Monoclinic FrK2Ag2AuBi2 from first principles

FrK2Ag2AuBi2 was modelled from FrK2Au3Bi2 (R-3m; itself a constructed crystal) by replacing 66.7% of the Au by Ag in an ordered pattern.

How was it computed?
The geometry is from HSE06 (VASP, 450 eV cutoff) under symmetry constraints. Values from r2SCAN (VASP) and the machine-learned potential PET-MAD-S 1.6 follow a separate relaxation.

Computing times, on virtual CPUs of a shared Intel Xeon server
Method | k-points | One run
HSE06 (VASP) | 2×2×2 | 9.4 min on 2 CPUs
r2SCAN (VASP) | 5×5×5 | 3.6 min on 4 CPUs
TPSS (VASP) | 5×5×5 | 5.1 min on 4 CPUs
PET-MAD-S 1.6 | n/a | under 1 s on 1 CPU
One run is the wall time to compute the 8-atom cell from scratch, at fixed geometry with those k-points, plus any analysis of its bands, orbitals and charges, which differs between methods. Semilocal runs correct the energies, forces and stresses of HSE06 (VASP) for a coarse k-mesh, and a single run's time leaves them out.

Spin-orbit coupling is left out of the properties listed below, though the crystal holds Bi. The HSE06 k-mesh is coarse, which can put its gap about 0.1 eV off.

Where are the atoms?
data_FrK2Ag2AuBi2
_symmetry_space_group_name_H-M 'C2/m'
_symmetry_Int_Tables_number 12
_cell_length_a 11.272
_cell_length_b 6.381
_cell_length_c 8.75
_cell_angle_alpha 90
_cell_angle_beta 116.43
_cell_angle_gamma 90
loop_
_atom_site_label
_atom_site_fract_x
_atom_site_fract_y
_atom_site_fract_z
K1 0.4202 0 0.2553
Ag1 0.25 0.25 0.5
Au1 0 0 0.5
Bi1 0.7473 0 0.2348
Fr1 0 0 0

What does the calculation predict?
Method | Band gap (eV) | Formation energy (eV/atom) | Volume per atom (Å³) | Bulk modulus (GPa)
HSE06 | 1.41 | −0.368 | 35.22 | 17
r2SCAN | 1.09 | −0.387 | 34.21 | 19
PET-MAD-S 1.6 | n/a | −0.377 | 34.83 | 19

In HSE06 the gap is indirect. PBEsol in the program VASP disagrees on the band gap, giving 0.68 eV. The hybrid DD-r2SCANH in the program VASP has no result, as it needs a permittivity, and no sound one was reached.

What is known of its stability?
At 0 K, PBEsol in the program VASP finds no imaginary vibration at the zone centre. Its HSE06 energy of mixing from FrK2Au3Bi2 and FrK2Ag3Bi2 in the R-3m structure is −5 meV/atom.